Relaxed crystal structures

MgMo2O7 (P2/c), relaxed in r2SCAN+U:
{"group": "P2/c", "cell": {"a": 10.325, "b": 8.015, "c": 11.032, "beta": 90.25}, "sites": [["Mg", "2e", 0, 0.0512, 0.25], ["Mg", "4g", 0.361, 0.4392, 0.9325], ["Mo", "4g", 0.006, 0.301, 0.5323], ["Mo", "4g", 0.3395, 0.249, 0.6437], ["Mo", "4g", 0.3327, 0.2025, 0.2131], ["O", "2f", 0.5, 0.1221, 0.25], ["O", "4g", 0.0018, 0.2262, 0.1141], ["O", "4g", 0.0403, 0.1368, 0.8761], ["O", "4g", 0.1085, 0.4627, 0.9446], ["O", "4g", 0.175, 0.3148, 0.6069], ["O", "4g", 0.2006, 0.0782, 0.2501], ["O", "4g", 0.3136, 0.2889, 0.0695], ["O", "4g", 0.3296, 0.3722, 0.3136], ["O", "4g", 0.3629, 0.2624, 0.8001], ["O", "4g", 0.3688, 0.0505, 0.5914], ["O", "4g", 0.4375, 0.3944, 0.5636]]}
